Relaxed point defects in Ag2MgSiSe4 (Pmn21)

Each is one defect in a periodic cell, named by the atoms that it adds and removes. Nearby atoms may have rearranged, and its site needn't be the most stable one. Unless it was free, the lattice is the bulk crystal's, which may come from another functional.

Mg in place of one Se atom (Ag12Mg7Se23Si6, charge +2), relaxed in r2SCAN+rVV10:
48
Lattice="0 7.296 -6.8254 7.9261 0 -6.8254 -7.9261 -7.296 -6.8254" pbc="T T T"
Ag -2.002 -1.275 -17.147
Se 3.681 2.661 -14.937
Se 1.763 -1.162 -14.595
Se 0.178 -4.463 -14.529
Se -1.915 -1.336 -14.535
Mg -4.041 -2.717 -13.909
Si -0.015 -2.287 -13.732
Mg 3.926 4.868 -13.691
Ag -2.451 0.905 -13.399
Ag 2.542 0.98 -13.401
Mg 0.271 -4.797 -11.856
Se 0.121 -2.297 -11.432
Se -3.806 -2.845 -11.31
Se 3.982 4.455 -11.122
Se -5.721 1.085 -11.035
Se 5.819 1.19 -11.005
Se 2.102 1.248 -10.929
Se -2.063 1.26 -10.914
Se -1.885 -5.947 -10.813
Si -3.937 -4.906 -10.419
Si -3.973 2.4 -10.351
Mg 0.039 2.737 -10.356
Ag -5.742 -1.468 -10.314
Si 3.995 2.352 -10.255
Ag 1.9 5.781 -10.292
Ag -1.982 -1.305 -10.124
Ag 2.265 -1.237 -9.963
Mg -1.316 -3.873 -8.913
Se -3.732 -4.694 -8.101
Se 3.91 2.221 -7.97
Se -0.187 2.851 -7.777
Se 1.83 6.027 -7.701
Se -1.91 -1.072 -7.583
Se 1.749 -1.171 -7.464
Se 6.067 -1.113 -7.536
Si -0.089 -2.517 -7.009
Mg -4.039 -2.369 -6.957
Si -0.037 4.938 -6.914
Ag -5.643 -6.112 -6.823
Ag -2.313 1.482 -6.768
Ag 1.665 1.382 -6.726
Ag 6.084 1.415 -6.709
Se -0.21 -2.345 -4.697
Se 0.046 4.879 -4.634
Se -4.063 -2.842 -4.447
Se 2.197 1.143 -4.145
Mg 0.03 2.541 -3.611
Ag -2.241 -1.328 -3.278

Mg in place of one Se atom (Ag12Mg7Se23Si6, charge -2), loosely relaxed in r2SCAN+rVV10:
48
Lattice="0 7.296 -6.8254 7.9261 0 -6.8254 -7.9261 -7.296 -6.8254" pbc="T T T"
Se 1.951 1.455 -17.939
Ag -2.037 -1.436 -17.281
Se 3.865 2.567 -15.147
Se 1.855 -1.169 -14.889
Se -0.005 -4.379 -14.781
Se -1.904 -1.27 -14.705
Se -0.035 2.71 -14.19
Mg -3.871 -2.666 -13.867
Si 0.03 -2.268 -13.817
Mg 4.01 4.669 -13.808
Ag 2.149 1.164 -13.684
Ag -2.137 1.123 -13.469
Se -7.765 -2.319 -11.598
Mg 0.762 -1.144 -11.579
Se 3.294 -2.345 -11.27
Se -3.676 -2.83 -11.246
Se 3.869 4.41 -11.229
Se -1.301 0.358 -11.134
Se 5.903 1.244 -11.133
Se -2.067 -6.093 -10.978
Se 2.178 1.203 -11.03
Si -3.907 2.646 -10.784
Ag -5.513 -1.067 -10.658
Mg -0.075 2.434 -10.534
Si 4.041 2.315 -10.364
Si -3.913 -4.902 -10.315
Ag 1.936 6.003 -10.29
Mg -0.106 -4.589 -10.106
Ag -1.333 -2.159 -10.143
Ag 1.205 -2.418 -9.344
Se 4.002 2.282 -8.072
Se -3.969 -4.847 -8.031
Se -0.129 2.844 -7.908
Se 6.079 -1.151 -7.65
Se 1.922 6.048 -7.681
Se -1.882 -1.27 -7.553
Se 1.824 -1.173 -7.159
Mg -4.095 -2.467 -6.982
Ag -2.198 1.329 -6.952
Si 0.015 4.938 -7.049
Ag -6.143 -5.951 -6.86
Ag 1.788 1.507 -6.831
Si -0.094 -2.41 -6.679
Ag 6.181 1.402 -6.728
Se -0.265 -2.409 -4.395
Se 2.146 1.29 -4.241
Mg 0.031 2.694 -3.663
Ag -2.487 -1.283 -3.426

Mg in place of one Se atom (Ag12Mg7Se23Si6, charge -1, atomic moments summing to 0.6 μB), relaxed in r2SCAN+rVV10:
48
Lattice="0 7.296 -6.8254 7.9261 0 -6.8254 -7.9261 -7.296 -6.8254" pbc="T T T"
Se 2.176 1.328 -17.824
Ag -1.859 -1.42 -17.191
Se 3.956 2.535 -15.01
Se 0.038 -4.453 -14.79
Se -2.045 -1.301 -14.634
Se -0.103 2.824 -14.504
Se 1.627 -1.152 -14.415
Mg -4.04 -2.67 -13.756
Mg 3.928 4.698 -13.751
Si -0.278 -2.466 -13.705
Ag 2.015 1.531 -13.63
Ag -2.092 1.232 -13.469
Mg 1.174 -0.785 -11.766
Se -7.67 -2.335 -11.541
Ag -1.013 -2.391 -11.306
Se 3.399 -2.383 -11.205
Se -1.171 0.307 -11.236
Se 3.97 4.543 -11.172
Se -3.687 -2.828 -11.122
Se 5.859 1.256 -11.08
Se -2.088 -6.125 -10.988
Se 2.118 1.472 -10.997
Si -3.754 2.645 -10.584
Mg -0.297 2.501 -10.437
Si -3.915 -4.938 -10.256
Mg -0.001 -4.757 -10.347
Si 4.059 2.438 -10.322
Ag 1.889 5.938 -10.309
Ag -5.525 -1.161 -10.236
Ag 1.14 -2.421 -9.582
Se -4.052 -4.909 -7.968
Se 4.006 2.319 -8.036
Se -1.934 -1.284 -7.802
Se -0.151 2.832 -7.827
Se 1.839 6.061 -7.701
Se 6.033 -1.174 -7.578
Se 1.745 -1.173 -7.381
Mg -4.075 -2.5 -6.965
Si -0.02 4.935 -6.994
Ag -2.142 1.155 -6.873
Si -0.18 -2.345 -6.828
Ag 1.812 1.475 -6.817
Ag -6.245 -6.039 -6.691
Ag 6.181 1.372 -6.749
Se -0.29 -2.397 -4.54
Se 2.158 1.253 -4.228
Mg 0.032 2.65 -3.692
Ag -2.396 -1.269 -3.345

Mg in place of one Ag atom (Ag11Mg7Se24Si6, charge +1), relaxed in r2SCAN+rVV10:
48
Lattice="0 7.296 -6.8254 7.9261 0 -6.8254 -7.9261 -7.296 -6.8254" pbc="T T T"
Se 2.076 1.234 -17.995
Ag -2.141 -1.361 -17.043
Se 3.922 2.306 -14.948
Se -0.012 2.868 -14.676
Se 0.05 -4.491 -14.643
Se -1.818 -1.251 -14.47
Se 1.889 -1.209 -14.466
Mg 3.993 4.628 -13.873
Mg -3.905 -2.667 -13.835
Si 0.052 -2.361 -13.753
Ag -1.844 1.298 -13.624
Ag 1.822 1.34 -13.605
Se 0.026 -2.342 -11.487
Se 3.947 4.409 -11.282
Se -3.988 -2.868 -11.248
Se -2.113 1.18 -11.056
Se 5.811 1.194 -11.057
Se -2.136 -6.106 -11.025
Se 2.082 1.195 -11.034
Mg -0.015 2.633 -10.455
Si -3.998 -4.95 -10.37
Mg -0.049 -4.651 -10.42
Si 3.949 2.339 -10.366
Si -3.958 2.356 -10.395
Ag -2.096 -1.36 -10.218
Ag -5.836 -1.289 -10.226
Ag 2.116 -1.318 -10.175
Ag 2.114 5.96 -10.237
Se -3.955 -4.926 -8.052
Se 3.93 2.33 -8.081
Se 0.013 2.896 -7.859
Se -1.81 -1.165 -7.65
Se 1.899 -1.216 -7.601
Se 6.075 -1.183 -7.642
Se 1.896 6.099 -7.629
Mg -3.89 -2.559 -7.018
Mg -5.978 -6.001 -6.932
Si 0.024 -2.344 -6.94
Si -0.015 4.959 -6.938
Ag 1.817 1.327 -6.785
Ag -1.868 1.386 -6.813
Ag 6.017 1.352 -6.789
Se -0.007 -2.342 -4.663
Se -0.004 4.977 -4.665
Se -3.984 -2.861 -4.45
Se 2.062 1.207 -4.187
Mg -0.048 2.644 -3.634
Ag -2.115 -1.338 -3.398

Si in place of one Se atom (Ag12Mg6Se23Si7, charge -2), relaxed in r2SCAN+rVV10:
48
Lattice="0 7.296 -6.8254 7.9261 0 -6.8254 -7.9261 -7.296 -6.8254" pbc="T T T"
Se 2.069 1.168 -17.928
Ag -2.117 -1.334 -17.009
Se 3.775 2.296 -14.865
Se 0.008 -4.417 -14.705
Si -0.075 2.878 -14.654
Se 1.997 -1.254 -14.384
Se -1.763 -1.117 -14.439
Mg -3.871 -2.522 -13.851
Mg 3.875 4.655 -13.905
Si 0.077 -2.33 -13.779
Ag 1.469 1.452 -13.447
Ag -1.53 1.589 -13.273
Se 0.034 -2.407 -11.501
Se -3.997 -2.865 -11.264
Se 3.957 4.414 -11.296
Se -2.148 -6.127 -11.163
Se 5.835 1.218 -11.054
Mg -0.026 2.568 -10.979
Se -2.18 1.01 -10.859
Se 2.176 1.098 -10.941
Si -3.985 -4.973 -10.412
Mg -0.043 -4.723 -10.357
Si 3.974 2.354 -10.352
Si -4.004 2.267 -10.307
Ag -5.879 -1.321 -10.151
Ag 2.171 5.994 -10.172
Ag 2.15 -1.493 -10.082
Ag -2.058 -1.589 -10.038
Se -3.847 -5.085 -8.148
Se 3.945 2.46 -8.075
Se -0.068 2.928 -8.072
Se 6.03 -1.221 -7.641
Se 1.873 6.115 -7.597
Se -1.821 -1.094 -7.517
Se 1.884 -1.082 -7.547
Mg -3.732 -2.762 -7.064
Si -0.008 4.916 -7.017
Ag -5.977 -5.863 -6.862
Si 0.035 -2.403 -6.89
Ag 6.023 1.338 -6.909
Ag -1.916 1.489 -6.856
Ag 1.73 1.492 -6.876
Se -0.017 4.932 -4.718
Se 0.029 -2.23 -4.574
Se -3.96 -2.976 -4.462
Se 2.068 1.207 -4.29
Mg 0.001 2.637 -3.63
Ag -2.175 -1.353 -3.407

Si in place of one Se atom (Ag12Mg6Se23Si7, charge -1, atomic moments summing to 0.5 μB), relaxed in r2SCAN+rVV10:
48
Lattice="0 7.296 -6.8254 7.9261 0 -6.8254 -7.9261 -7.296 -6.8254" pbc="T T T"
Ag -2.109 -1.354 -17.04
Se 3.713 2.314 -14.878
Si -0.026 2.914 -14.774
Se 0.092 -4.453 -14.677
Se -1.83 -1.211 -14.462
Se 1.918 -1.211 -14.438
Mg 3.907 4.663 -13.874
Mg -3.929 -2.622 -13.831
Si 0.045 -2.352 -13.79
Ag -1.388 1.358 -13.453
Ag 1.44 1.417 -13.525
Se 0.016 -2.375 -11.52
Se 3.934 4.415 -11.274
Se -2.124 -6.155 -11.174
Se -3.947 -2.87 -11.24
Se -5.836 1.154 -11.141
Se 5.829 1.223 -11.056
Se 2.143 1.125 -11.001
Se -2.157 1.127 -10.939
Mg -0.009 2.593 -10.682
Mg -0.028 -4.721 -10.492
Si -3.904 -4.964 -10.369
Si 3.96 2.345 -10.355
Si -4.03 2.303 -10.339
Ag -5.848 -1.339 -10.201
Ag 2.111 5.961 -10.182
Ag -2.042 -1.448 -10.081
Ag 2.088 -1.417 -10.074
Se -3.677 -4.993 -8.09
Se 3.92 2.366 -8.074
Se -0.046 2.883 -7.96
Se 6.042 -1.22 -7.633
Se 1.879 6.09 -7.601
Se -1.88 -1.103 -7.524
Se 1.855 -1.115 -7.522
Mg -3.898 -2.655 -7.031
Si -0.004 4.927 -6.988
Ag -5.823 -5.874 -6.905
Si -0.019 -2.363 -6.907
Ag 6.064 1.368 -6.924
Ag -1.99 1.502 -6.847
Ag 1.751 1.444 -6.74
Se -0.007 4.926 -4.699
Se -0.023 -2.279 -4.596
Se -4.008 -2.916 -4.429
Se 2.113 1.219 -4.163
Mg -0.001 2.633 -3.605
Ag -2.176 -1.323 -3.396

Si in place of one Ag atom (Ag11Mg6Se24Si7, charge +3), relaxed in r2SCAN+rVV10:
48
Lattice="0 7.296 -6.8254 7.9261 0 -6.8254 -7.9261 -7.296 -6.8254" pbc="T T T"
Se -0.037 -2.243 -18.281
Ag -2.229 -1.412 -17.043
Se 3.865 2.154 -15.048
Se -0.049 2.875 -14.704
Se 0.137 -4.692 -14.518
Se -1.727 -1.425 -14.499
Se 1.956 -1.265 -14.483
Mg 3.931 4.497 -13.902
Mg -3.869 -2.646 -13.724
Si 0.167 -2.403 -13.68
Ag -1.665 1.127 -13.65
Ag 1.739 1.326 -13.578
Se 0.097 -2.327 -11.438
Se -5.819 1.273 -11.414
Se 3.866 4.422 -11.298
Se -4.01 -2.868 -11.13
Se -2.046 1.133 -11.095
Se 5.8 1.257 -11.112
Se -2.189 -6.141 -10.956
Se 2.092 1.18 -11.02
Si -3.834 2.377 -10.47
Mg 0.016 2.637 -10.464
Si -4.075 -5.003 -10.404
Mg -0.125 -4.633 -10.442
Si 3.936 2.368 -10.367
Ag -2.055 -1.386 -10.19
Ag -5.881 -1.197 -10.246
Ag 2.071 5.993 -10.247
Ag 2.178 -1.3 -10.12
Se 3.914 2.403 -8.067
Se -3.972 -5.142 -7.927
Se 0.107 3.072 -7.864
Se 1.917 -1.234 -7.57
Se 5.937 -1.163 -7.638
Se -1.795 -1.127 -7.636
Se 1.833 6.365 -7.613
Si -5.926 -5.954 -6.961
Mg -3.809 -2.581 -6.98
Si 0.021 -2.327 -6.933
Ag 1.781 1.31 -6.861
Ag -1.802 1.498 -6.889
Si -0.147 5.082 -6.886
Ag 5.9 1.33 -6.74
Se -0.038 -2.348 -4.659
Se -3.939 -2.834 -4.437
Se 2.002 1.205 -4.238
Mg -0.064 2.66 -3.697
Ag -2.084 -1.237 -3.411

Si in place of one Ag atom (Ag11Mg6Se24Si7, charge +2, atomic moments summing to 0.6 μB), relaxed in r2SCAN+rVV10:
48
Lattice="0 7.296 -6.8254 7.9261 0 -6.8254 -7.9261 -7.296 -6.8254" pbc="T T T"
Se 0.01 -2.281 -18.298
Ag -2.159 -1.404 -17.035
Se 3.859 2.256 -15.016
Se -0.069 2.875 -14.742
Se 0.072 -4.444 -14.593
Se -1.841 -1.268 -14.466
Se 1.91 -1.159 -14.505
Mg 4.003 4.589 -13.894
Mg -3.841 -2.755 -13.732
Si 0.075 -2.267 -13.739
Ag -1.781 1.274 -13.609
Ag 1.733 1.385 -13.589
Se 0.048 -2.277 -11.478
Se -5.8 1.314 -11.383
Se 3.938 4.4 -11.294
Se -4.022 -2.897 -11.133
Se -2.065 1.166 -11.051
Se 5.83 1.222 -11.085
Se -2.177 -6.13 -10.971
Se 2.11 1.183 -11.039
Mg -0.094 -4.613 -10.499
Si -4.067 -5.013 -10.354
Si 3.965 2.338 -10.364
Si -3.87 2.407 -10.446
Mg 0.032 2.618 -10.439
Ag -5.855 -1.153 -10.278
Ag -2.091 -1.374 -10.196
Ag 2.094 5.924 -10.248
Ag 2.14 -1.313 -10.145
Se 3.953 2.289 -8.069
Se -4.05 -5.083 -7.929
Se 0.025 2.911 -7.839
Se -1.832 -1.173 -7.633
Se 1.903 -1.238 -7.586
Se 6.088 -1.171 -7.629
Se 1.974 6.035 -7.637
Si -6.066 -6.027 -7.016
Mg -3.914 -2.564 -6.99
Si 0.013 -2.349 -6.948
Ag -1.905 1.411 -6.855
Si -0.013 4.971 -6.918
Ag 1.814 1.305 -6.794
Ag 6.046 1.349 -6.752
Se -0.017 -2.379 -4.674
Se -3.929 -2.801 -4.435
Se 2.004 1.171 -4.178
Mg -0.058 2.67 -3.644
Ag -2.047 -1.272 -3.384
